Relaxed structures from a DFT study of interstitial O near the interface of amorphous HfO2 on amorphous InGaZn4O7

They can include metastable forms and reference structures, such as a clean host or a free molecule. Learned potentials proposed many of the starting structures, and made any amorphous part.

A periodic cell (Ga11Hf40In11O158Zn44), relaxed in r2SCAN:
264
Lattice="11 0 0 0 11 0 0 0 26.5684" pbc="T T T"
O 4.372 8.616 0.147
O 2.951 6.475 0.645
O 10.969 7.135 0.574
In 1.501 2.527 0.836
O 6.759 8.97 0.931
O 9.702 9.506 0.912
Zn 7.335 7.112 1.139
Zn 0.134 10.806 1.052
O 6.17 5.553 1.336
Zn 5.905 1.795 1.43
O 1.852 9.972 1.437
O 1.301 4.484 1.457
Zn 2.845 8.365 1.453
In 7.972 10.514 1.611
O 5.172 10.979 1.554
O 10.866 1.591 2.019
Zn 4.417 6.024 1.969
Zn 3.315 0.053 2.142
Zn 10.166 7.935 2.197
O 7.799 1.446 2.338
O 2.635 1.861 2.466
Zn 5.527 9.135 2.533
O 5.408 3.237 2.59
O 8.905 4.131 2.676
Zn 6.929 4.365 2.703
Ga 9.305 2.367 2.777
O 8.424 7.263 2.797
O 4.217 7.802 2.878
Zn 1.466 5.175 3.209
O 3.448 5.417 3.606
O 7.04 9.952 3.592
Zn 0.989 1.842 3.708
In 3.738 3.217 3.738
O 0.117 6.508 3.654
O 10.263 9.178 3.921
O 3.983 10.581 4.001
In 9.045 5.715 4.125
Zn 5.782 0.249 4.369
O 1.718 3.528 4.431
O 9.967 1.881 4.516
Zn 8.214 8.704 4.478
O 7.097 4.88 4.628
Ga 3.61 7.038 4.613
O 2.188 8.356 4.572
Zn 10.147 10.945 4.725
Ga 0.405 7.955 4.772
O 5.026 2.061 5.031
O 1.274 0.302 5.084
Ga 2.74 10.032 5.167
Zn 6.371 3.358 5.469
O 8.277 7.2 5.676
O 5.054 7.381 5.703
Zn 1.051 4.694 5.909
O 10.054 4.963 5.86
Zn 9.567 3.071 6.104
Zn 6.529 6.143 6.096
O 8.895 10.385 6.1
O 2.39 6.099 6.249
O 6.012 10.844 6.371
Ga 1.185 1.356 6.635
O 0.096 7.935 6.578
O 7.774 2.418 6.724
Zn 5.37 8.984 6.738
Zn 4.68 1.296 6.765
Ga 7.69 0.5 6.932
O 0.47 3.003 6.917
O 5.353 4.502 6.867
O 3.304 9.494 6.878
In 9.468 6.577 7.326
O 2.856 1.132 7.39
Zn 10.205 9.569 7.37
Zn 3.717 5.303 7.468
Zn 1.997 7.67 7.546
O 0.092 0.313 7.697
O 7.631 5.527 7.961
O 6.353 8.344 8.339
In 6.591 3.652 8.406
O 5.241 2.017 8.492
Ga 2.675 10.465 8.46
O 7.706 0.27 8.744
Zn 0.654 3.887 8.711
O 10.694 5.568 8.717
O 9.405 8.395 8.748
O 3.499 6.906 8.83
O 1.458 9.104 8.82
O 2.617 4.152 8.866
Zn 3.326 2.363 9.195
Ga 0.245 0.932 9.437
Zn 4.645 8.361 9.451
Zn 5.755 0.556 9.632
In 6.741 6.465 9.596
O 4.207 10.256 9.583
O 2.05 0.784 9.821
O 10.681 2.605 9.801
In 7.712 9.348 9.8
O 5.357 4.893 10.011
In 10.953 8.954 10.307
Zn 8.288 1.35 10.422
O 7.38 3.115 10.389
In 3.303 5.512 10.431
O 10.108 10.893 10.388
Ga 10.289 5.92 10.45
O 8.439 6.126 10.859
O 6.065 8.002 10.853
O 4.09 2.095 11.02
O 0.555 7.112 11.035
O 6.918 10.989 11.096
Zn 5.587 3.353 11.346
O 8.954 8.875 11.497
In 3.338 10.982 11.518
Zn 8.417 4.272 11.619
O 10.419 4.554 11.705
Zn 10.765 2.629 11.762
O 1.588 9.79 11.894
O 2.295 4.585 12.047
O 3.724 6.898 12.064
Zn 2.074 7.95 12.131
O 9.086 1.598 12.293
Zn 9.424 10.628 12.264
Zn 2.745 2.655 12.374
Zn 8.302 7.391 12.528
Ga 5.174 7.951 12.585
O 4.736 9.75 12.569
O 1.017 1.809 12.945
Zn 0.579 5.429 13.047
Zn 6.408 10.772 12.953
O 5.145 4.007 13.141
O 3.708 0.941 13.437
O 6.567 7.027 13.405
O 8.165 4.099 13.535
Zn 3.485 5.096 13.589
O 1.393 7.104 13.726
Zn 1.055 10.858 13.671
O 6.543 1.609 13.784
Ga 8.271 2.269 13.863
O 9.548 6.665 13.854
O 10.221 9.962 13.894
Zn 6.469 5.092 13.966
Zn 10.755 8.105 14.309
O 7.201 9.589 14.303
O 2.938 3.199 14.368
O 10.923 4.25 14.594
Zn 4.094 10.266 14.578
Hf 4.802 2.239 14.662
O 4.549 8.199 14.669
O 2.204 9.716 14.832
Hf 1.126 2.674 14.962
O 9.328 1.522 15.176
Hf 9.267 5.248 15.292
Hf 2.604 7.698 15.348
O 3.105 5.74 15.399
Hf 8.785 10.291 15.424
Hf 6.532 7.856 15.537
O 0.993 0.838 15.584
O 7.252 5.896 15.6
O 4.772 0.685 16.001
O 5.084 3.769 15.999
O 0.675 7.915 16.108
O 8.17 3.746 16.185
O 8.488 8.339 16.164
O 7.57 0.436 16.584
O 10.305 9.969 16.683
O 1.819 3.297 16.789
Hf 1.361 10.246 16.841
O 9.825 5.995 17.048
O 5.347 6.575 16.99
O 5.87 9.107 17.012
Hf 3.35 4.635 17.103
O 2.954 8.742 17.094
Hf 8.74 2.087 17.189
Hf 6.589 4.704 17.35
Hf 10.2 7.962 17.489
Hf 5.831 0.057 17.66
O 10.24 3.494 18.033
O 1.933 0.683 18.08
Hf 4.427 7.899 18.17
O 10.137 1.023 18.297
O 7.233 2.823 18.301
O 2.878 6.221 18.29
Hf 0.903 2.292 18.505
O 4.85 4.236 18.453
O 0.576 9.234 18.605
O 7.708 5.749 18.669
O 4.59 9.93 18.917
O 8.929 8.681 18.997
O 7.439 0.218 19.067
Hf 9.567 5.096 19.144
O 5.106 1.504 19.226
O 2.282 3.793 19.204
O 0.16 6.678 19.212
Hf 9.334 10.67 19.582
O 5.903 7.873 19.731
O 5.159 6.59 19.818
Hf 4.168 3.246 20.078
Hf 1.783 5.654 20.076
Hf 7.17 2.003 20.301
O 8.629 3.624 20.371
Hf 7.864 7.816 20.449
Hf 1.102 8.86 20.44
O 0.589 1.995 20.511
Hf 4.361 10.995 20.557
O 2.672 7.552 20.698
O 2.401 10.361 20.66
O 10.925 4.639 20.765
O 8.938 1.144 20.87
O 8.975 6.339 20.968
O 10.856 10.382 21.043
O 5.882 3.441 21.106
O 3.332 1.698 21.171
O 3.478 4.907 21.233
O 8.391 9.569 21.364
O 6.151 0.544 21.467
Hf 9.979 2.759 21.572
Hf 4.698 7.4 21.713
Hf 1.577 0.801 21.878
O 4.721 9.463 21.893
O 10.931 7.955 22.049
O 6.728 8.008 22.212
O 1.368 5.882 22.356
Hf 10.21 5.872 22.502
O 7.839 2.562 22.709
O 5.744 5.911 22.683
Hf 6.583 10.077 22.769
O 1.652 3.109 22.902
Hf 9.948 9.918 22.914
O 10.809 1.122 22.998
Hf 6.505 4.077 22.982
O 1.468 9.72 23.028
O 10.27 3.924 23.237
Hf 2.857 4.564 23.15
O 3.575 7.332 23.359
Hf 1.535 7.68 23.445
O 8.273 5.503 23.484
O 4.591 3.465 23.625
O 8.289 10.912 23.599
O 2.444 0.911 23.782
O 8.848 8.302 23.83
Hf 7.115 7.094 24.141
O 5.715 0.591 24.254
Hf 0.458 2.475 24.529
O 10.962 6.742 24.5
O 6.035 8.9 24.536
Hf 7.733 1.525 24.681
O 2.45 5.688 24.83
Hf 4.057 1.867 24.868
Zn 9.091 4.179 24.934
O 10.748 9.742 24.851
O 7.141 3.592 24.995
Hf 1.825 10.426 25.032
O 9.506 2.116 25.181
O 5.599 6.131 25.287
O 2.139 8.413 25.264
O 2.364 2.945 25.517
Hf 3.908 7.168 25.467
O 10.952 4.141 25.744
Hf 9.848 8.12 25.679
O 3.65 0.043 25.83
O 8.192 7.008 25.949
O 0.819 0.918 26.061
Hf 5.541 10.183 26.103
Zn 5.882 4.409 26.295
O 7.256 0.413 26.352
O 5.067 2.617 26.404
Hf 1.09 5.665 26.395

A periodic cell (Ga11Hf40In11O158Zn44), relaxed in r2SCAN:
264
Lattice="11 0 0 0 11 0 0 0 26.5684" pbc="T T T"
O 4.369 8.63 0.186
O 10.964 7.116 0.57
O 2.946 6.479 0.688
In 1.472 2.511 0.847
O 6.776 8.958 0.923
O 9.717 9.493 0.883
Zn 7.341 7.094 1.129
Zn 0.157 10.78 1.061
Zn 5.918 1.787 1.431
O 6.186 5.534 1.361
O 1.288 4.469 1.48
Zn 2.844 8.358 1.492
O 1.854 9.961 1.518
O 5.178 10.977 1.546
In 7.991 10.504 1.596
O 10.862 1.569 2.029
Zn 4.434 6.016 1.983
Zn 3.329 0.056 2.157
Zn 10.172 7.925 2.184
O 7.807 1.434 2.328
O 2.631 1.857 2.474
Zn 5.538 9.128 2.514
O 5.411 3.221 2.597
O 8.911 4.12 2.685
Zn 6.935 4.345 2.718
Ga 9.307 2.356 2.783
O 8.432 7.258 2.794
O 4.241 7.793 2.9
Zn 1.476 5.171 3.222
O 3.455 5.41 3.62
O 7.049 9.95 3.583
Zn 0.993 1.835 3.714
In 3.738 3.208 3.74
O 0.122 6.505 3.657
O 10.264 9.175 3.912
O 3.994 10.579 4.012
In 9.051 5.71 4.123
Zn 5.793 0.242 4.368
O 1.721 3.519 4.446
O 9.966 1.876 4.523
Zn 8.214 8.69 4.455
O 7.105 4.875 4.638
Ga 3.619 7.035 4.619
O 2.194 8.351 4.577
Zn 10.146 10.94 4.72
Ga 0.407 7.957 4.767
O 5.029 2.055 5.035
O 1.274 0.297 5.088
Ga 2.741 10.03 5.166
Zn 6.365 3.356 5.47
O 8.276 7.201 5.672
O 5.05 7.373 5.728
Zn 1.051 4.692 5.914
O 10.054 4.964 5.864
Zn 9.564 3.072 6.104
Zn 6.532 6.141 6.097
O 8.896 10.392 6.101
O 2.385 6.099 6.259
O 6.013 10.843 6.374
Ga 1.183 1.358 6.632
O 0.095 7.94 6.574
O 7.772 2.422 6.729
Zn 5.369 8.987 6.736
Zn 4.677 1.292 6.764
Ga 7.691 0.504 6.929
O 0.464 3.002 6.925
O 5.346 4.5 6.869
O 3.301 9.498 6.883
In 9.466 6.58 7.32
O 2.852 1.139 7.394
Zn 10.202 9.57 7.362
Zn 3.715 5.308 7.472
Zn 1.994 7.673 7.543
O 0.098 0.309 7.697
O 7.623 5.534 7.961
O 6.347 8.352 8.346
In 6.586 3.656 8.402
O 5.234 2.021 8.493
Ga 2.665 10.47 8.459
O 7.702 0.277 8.742
Zn 0.644 3.893 8.714
O 10.683 5.573 8.719
O 9.401 8.398 8.744
O 3.495 6.912 8.836
O 1.459 9.102 8.826
O 2.606 4.159 8.873
Zn 3.319 2.37 9.19
Ga 0.235 0.938 9.433
Zn 4.633 8.373 9.449
Zn 5.747 0.557 9.624
In 6.725 6.472 9.591
O 4.196 10.265 9.588
O 2.038 0.792 9.823
O 10.667 2.608 9.802
In 7.707 9.354 9.791
O 5.342 4.903 10.011
In 10.944 8.958 10.299
Zn 8.276 1.365 10.408
O 7.367 3.127 10.387
In 3.291 5.521 10.435
Ga 10.271 5.929 10.448
O 10.097 10.893 10.376
O 8.421 6.133 10.861
O 6.048 8.005 10.856
O 4.073 2.112 11.021
O 0.538 7.117 11.041
O 6.908 10.995 11.089
Zn 5.574 3.367 11.343
In 3.318 0 11.518
O 8.937 8.875 11.492
Zn 8.405 4.279 11.617
O 10.405 4.561 11.699
Zn 10.76 2.637 11.763
O 1.569 9.805 11.892
O 2.281 4.61 12.06
O 3.7 6.907 12.079
Zn 2.057 7.966 12.125
Zn 9.395 10.638 12.237
O 9.076 1.611 12.278
Zn 2.737 2.681 12.374
Zn 8.275 7.394 12.526
Ga 5.154 7.963 12.573
O 4.702 9.756 12.573
Zn 6.37 10.792 12.934
O 1.014 1.837 12.957
Zn 0.564 5.444 13.032
O 5.136 4.031 13.137
O 3.705 0.962 13.438
O 6.533 7.034 13.414
O 8.167 4.112 13.536
Zn 3.481 5.13 13.606
O 1.355 7.13 13.726
Zn 1.026 10.893 13.658
O 6.531 1.626 13.764
Ga 8.261 2.284 13.847
O 9.528 6.672 13.853
O 10.195 9.991 13.871
Zn 6.472 5.088 13.974
Zn 10.706 8.135 14.292
O 7.155 9.592 14.269
O 2.946 3.232 14.364
O 10.931 4.275 14.598
Zn 4.074 10.289 14.591
Hf 4.798 2.259 14.656
O 4.499 8.213 14.694
O 2.174 9.767 14.83
Hf 1.141 2.717 14.981
O 9.299 1.518 15.157
Hf 9.282 5.267 15.315
Hf 2.538 7.737 15.325
O 3.09 5.788 15.43
Hf 8.725 10.335 15.364
Hf 6.502 7.847 15.518
O 0.944 0.882 15.589
O 7.263 5.894 15.597
O 4.755 0.721 16.004
O 5.095 3.799 15.994
O 0.625 8.008 16.105
O 8.45 8.35 16.119
O 8.21 3.753 16.199
O 7.53 0.47 16.542
O 10.207 10.023 16.651
O 1.863 3.317 16.799
Hf 1.274 10.288 16.828
O 5.389 6.585 17.028
O 5.824 9.14 16.952
Hf 3.398 4.656 17.119
O 9.901 6.034 17.055
O 2.864 8.792 17.107
Hf 8.752 2.069 17.196
Hf 6.621 4.694 17.358
Hf 10.091 8.03 17.452
Hf 5.833 0.095 17.655
O 10.284 3.511 18.012
O 1.934 0.686 18.062
Hf 4.382 7.97 18.081
O 10.15 1.038 18.313
O 7.242 2.813 18.294
O 2.999 6.249 18.334
Hf 0.922 2.297 18.516
O 4.89 4.229 18.472
O 7.796 5.736 18.61
O 0.367 9.353 18.628
O 4.643 9.914 18.912
O 7.48 0.232 19.02
O 8.791 8.63 18.953
O 5.108 1.487 19.22
O 2.325 3.802 19.215
Hf 9.625 5.093 19.153
O 0.292 6.791 19.319
Hf 9.36 10.596 19.564
O 5.662 7.893 19.771
Hf 4.197 3.227 20.09
Hf 1.853 5.65 20.121
O 5.861 6.477 20.213
Hf 7.21 1.968 20.3
O 8.682 3.595 20.332
Hf 7.736 7.707 20.408
Hf 1.071 8.76 20.381
O 0.629 1.973 20.517
O 2.393 10.295 20.577
Hf 4.356 10.958 20.56
O 2.764 7.551 20.652
O 10.973 4.636 20.754
O 8.973 1.091 20.858
O 9.008 6.346 20.939
O 5.922 3.426 21.097
O 10.877 10.322 21.052
O 3.335 1.653 21.174
O 3.563 4.943 21.234
O 8.374 9.494 21.325
O 6.167 0.511 21.439
Hf 10.005 2.719 21.57
Hf 4.696 7.374 21.735
Hf 1.584 0.704 21.849
O 4.693 9.464 21.933
O 10.953 7.96 22.07
O 6.697 7.995 22.225
O 1.417 5.917 22.341
Hf 10.236 5.862 22.483
O 7.879 2.538 22.679
O 5.718 5.882 22.832
Hf 6.561 10.055 22.77
Hf 9.893 9.871 22.873
O 10.837 1.123 22.96
O 1.727 3.22 22.959
Hf 6.542 4.058 22.977
O 1.606 9.713 23.019
O 10.302 3.915 23.213
Hf 2.954 4.638 23.177
O 3.572 7.295 23.395
O 8.291 5.492 23.454
Hf 1.539 7.699 23.473
O 4.63 3.436 23.624
O 8.281 10.891 23.575
O 2.38 0.97 23.789
O 8.827 8.277 23.826
O 5.725 0.57 24.245
Hf 7.101 7.061 24.155
Hf 0.532 2.459 24.496
O 10.966 6.713 24.494
O 6.03 8.874 24.553
Hf 7.76 1.509 24.671
O 10.775 9.684 24.769
Hf 4.062 1.867 24.87
Zn 9.136 4.148 24.908
O 2.474 5.67 24.883
O 7.174 3.582 24.979
Hf 1.835 10.423 25.015
O 9.542 2.093 25.13
O 2.136 8.409 25.298
O 5.604 6.149 25.383
Hf 3.908 7.174 25.512
O 2.399 2.91 25.579
O 10.988 4.103 25.743
Hf 9.854 8.094 25.66
O 3.657 0.023 25.794
O 8.21 6.971 25.947
O 0.819 0.881 26.062
Hf 5.553 10.176 26.097
O 7.28 0.394 26.336
Zn 5.908 4.398 26.297
O 5.113 2.598 26.389
Hf 1.094 5.642 26.415

A periodic cell (Ga11Hf40In11O158Zn44, charge +1, net moment 1 μB), relaxed in r2SCAN:
264
Lattice="11 0 0 0 11 0 0 0 26.5684" pbc="T T T"
O 4.386 8.646 0.159
O 2.974 6.486 0.648
O 10.97 7.141 0.56
In 1.47 2.539 0.865
O 6.77 8.992 0.937
O 9.713 9.513 0.897
Zn 7.346 7.133 1.137
Zn 0.14 10.815 1.06
O 6.183 5.572 1.31
Zn 5.907 1.825 1.449
O 1.879 9.996 1.376
O 5.181 0.01 1.549
O 1.293 4.502 1.478
Zn 2.864 8.38 1.467
In 7.989 10.528 1.617
O 10.852 1.59 2.033
Zn 4.43 6.016 1.976
Zn 3.322 0.073 2.144
Zn 10.169 7.934 2.193
O 7.79 1.46 2.337
O 2.624 1.868 2.482
Zn 5.537 9.146 2.537
O 5.38 3.284 2.568
O 8.9 4.141 2.677
Zn 6.925 4.386 2.697
Ga 9.295 2.377 2.791
O 8.426 7.272 2.795
O 4.231 7.806 2.877
Zn 1.464 5.188 3.231
O 3.447 5.428 3.611
O 7.048 9.964 3.594
Zn 0.982 1.851 3.725
In 3.731 3.228 3.746
O 0.109 6.52 3.652
O 10.268 9.187 3.913
O 3.987 10.577 3.993
In 9.043 5.721 4.129
Zn 5.784 0.254 4.37
O 1.714 3.537 4.442
O 9.96 1.885 4.524
Zn 8.216 8.71 4.483
O 7.091 4.888 4.623
Ga 3.617 7.048 4.609
O 2.189 8.359 4.563
Zn 10.148 10.949 4.726
Ga 0.404 7.963 4.772
O 5.029 2.066 5.022
O 1.276 0.304 5.087
Ga 2.742 10.034 5.164
Zn 6.371 3.365 5.467
O 8.278 7.203 5.679
O 5.055 7.385 5.705
Zn 1.048 4.694 5.924
O 10.052 4.964 5.865
Zn 9.564 3.074 6.113
Zn 6.529 6.147 6.097
O 8.893 10.384 6.098
O 2.386 6.096 6.261
O 6.008 10.85 6.373
Ga 1.185 1.353 6.641
O 0.095 7.935 6.576
O 7.769 2.419 6.728
Zn 5.375 8.99 6.729
Zn 4.675 1.307 6.76
Ga 7.69 0.501 6.928
O 0.463 2.997 6.926
O 5.353 4.5 6.87
O 3.302 9.495 6.875
In 9.472 6.571 7.329
O 2.856 1.133 7.397
Zn 10.199 9.562 7.365
Zn 3.714 5.293 7.473
Zn 1.991 7.655 7.547
O 0.104 0.294 7.699
O 7.636 5.515 7.964
O 6.359 8.337 8.331
In 6.593 3.641 8.401
O 5.236 2.012 8.499
Ga 2.669 10.454 8.456
O 7.709 0.262 8.741
Zn 0.649 3.881 8.719
O 10.699 5.569 8.732
O 9.411 8.383 8.75
O 3.497 6.888 8.836
O 1.471 9.079 8.834
O 2.612 4.139 8.879
Zn 3.319 2.347 9.198
Ga 0.24 0.917 9.437
Zn 4.641 8.349 9.419
Zn 5.756 0.528 9.602
In 6.741 6.448 9.592
O 4.204 10.241 9.582
O 2.043 0.761 9.826
O 10.675 2.59 9.803
In 7.718 9.334 9.788
O 5.352 4.883 10.018
In 10.959 8.931 10.306
Zn 8.271 1.335 10.424
O 7.373 3.101 10.392
In 3.297 5.5 10.438
O 10.112 10.868 10.386
Ga 10.286 5.906 10.465
O 6.051 7.985 10.835
O 8.432 6.112 10.873
O 4.064 2.077 11.036
O 0.537 7.101 11.084
O 6.902 10.965 11.084
Zn 5.571 3.329 11.328
O 8.941 8.859 11.498
In 3.337 10.958 11.509
Zn 8.415 4.252 11.615
O 10.413 4.539 11.721
Zn 10.751 2.613 11.758
O 1.595 9.772 11.923
O 2.276 4.583 12.061
O 3.714 6.866 12.097
Zn 2.066 7.928 12.178
O 9.078 1.575 12.294
Zn 9.432 10.61 12.25
Zn 2.713 2.657 12.362
Zn 8.31 7.375 12.536
Ga 5.176 7.924 12.539
O 4.717 9.711 12.596
O 1.001 1.796 12.95
Zn 6.405 10.734 12.932
O 5.126 3.973 13.132
Zn 0.564 5.424 13.066
O 3.682 0.896 13.446
O 6.55 7.016 13.398
O 8.174 4.082 13.539
Zn 3.476 5.089 13.597
Zn 1.065 10.824 13.675
O 6.54 1.576 13.77
O 1.391 7.09 13.785
Ga 8.267 2.251 13.864
Zn 6.47 5.073 13.895
O 9.535 6.648 13.889
O 10.217 9.939 13.886
Zn 10.754 8.089 14.336
O 7.175 9.555 14.292
O 2.919 3.176 14.38
Hf 4.78 2.18 14.614
O 10.909 4.25 14.634
Zn 4.09 10.218 14.593
O 4.53 8.173 14.753
Hf 1.097 2.645 14.95
O 2.196 9.684 14.879
O 9.336 1.504 15.176
Hf 9.248 5.232 15.324
O 3.113 5.726 15.422
Hf 2.591 7.685 15.424
Hf 8.758 10.287 15.376
Hf 6.512 7.815 15.525
O 0.997 0.809 15.583
O 7.226 5.844 15.564
O 5.093 3.748 15.948
O 4.77 0.673 16.007
O 8.47 8.319 16.137
O 8.167 3.698 16.179
O 0.653 7.909 16.175
O 7.541 0.441 16.53
O 10.262 9.975 16.647
O 1.776 3.262 16.793
Hf 1.331 10.245 16.858
O 5.874 9.084 17.015
Hf 3.284 4.592 17.105
O 9.758 6.01 17.134
O 5.428 6.53 17.073
Hf 8.727 2.034 17.205
Hf 6.466 4.564 17.227
O 2.923 8.746 17.193
Hf 10.113 8.015 17.483
Hf 5.846 0.056 17.657
O 10.273 3.506 18.04
O 1.957 0.664 18.086
Hf 4.493 7.922 18.201
O 10.169 1.024 18.283
O 7.22 2.846 18.292
O 2.979 6.199 18.307
O 4.763 4.084 18.377
Hf 0.912 2.264 18.517
O 7.778 5.83 18.544
O 0.37 9.348 18.67
O 8.774 8.682 18.949
O 7.513 0.293 18.997
O 4.717 9.884 18.972
O 5.106 1.471 19.218
O 2.273 3.798 19.21
Hf 9.752 5.095 19.176
O 0.266 6.746 19.248
O 6.805 5.377 19.377
Hf 9.384 10.626 19.574
O 5.729 7.535 19.858
Hf 4.16 3.207 20.082
Hf 1.883 5.676 20.082
Hf 7.202 1.998 20.3
O 8.679 3.672 20.323
Hf 1.109 8.82 20.412
O 0.617 1.998 20.529
Hf 7.725 7.857 20.455
O 2.803 7.591 20.569
O 2.405 10.335 20.602
Hf 4.368 10.983 20.563
O 10.994 4.662 20.745
O 8.981 1.149 20.833
O 8.977 6.416 20.885
O 5.887 3.426 21.079
O 10.891 10.376 21.07
O 3.331 1.675 21.19
O 3.574 4.974 21.174
O 8.393 9.582 21.331
O 6.173 0.545 21.439
Hf 9.99 2.761 21.58
Hf 4.71 7.444 21.688
Hf 1.579 0.746 21.872
O 4.704 9.493 21.936
O 10.959 7.999 22.053
O 1.424 5.971 22.298
O 6.709 8.077 22.252
Hf 10.212 5.933 22.466
O 7.877 2.593 22.641
O 5.762 5.925 22.603
Hf 6.559 10.136 22.817
Hf 6.542 4.107 22.946
Hf 9.922 9.934 22.906
O 10.829 1.175 22.968
O 1.742 3.263 22.964
O 1.582 9.747 23.037
Hf 2.956 4.699 23.137
O 10.306 3.984 23.195
O 8.292 5.556 23.425
O 3.578 7.324 23.357
Hf 1.538 7.721 23.481
O 4.636 3.511 23.622
O 8.296 10.955 23.58
O 2.361 1.006 23.813
O 8.847 8.334 23.82
Hf 7.121 7.122 24.139
O 5.739 0.613 24.231
Hf 0.546 2.499 24.507
O 10.951 6.755 24.471
O 6.038 8.919 24.565
Hf 7.759 1.561 24.698
O 2.455 5.722 24.84
O 10.779 9.734 24.805
Hf 4.059 1.927 24.868
O 7.198 3.637 24.946
Zn 9.153 4.197 24.892
O 9.547 2.144 25.119
Hf 1.848 10.456 25.062
O 5.602 6.137 25.242
O 2.153 8.431 25.292
Hf 3.923 7.2 25.479
O 2.416 2.954 25.602
O 10.998 4.144 25.73
Hf 9.857 8.136 25.674
O 3.681 0.075 25.787
O 8.196 7.03 25.936
O 0.816 0.934 26.066
Hf 5.56 10.214 26.117
O 7.301 0.418 26.334
Zn 5.929 4.433 26.266
O 5.162 2.618 26.362
Hf 1.111 5.671 26.414
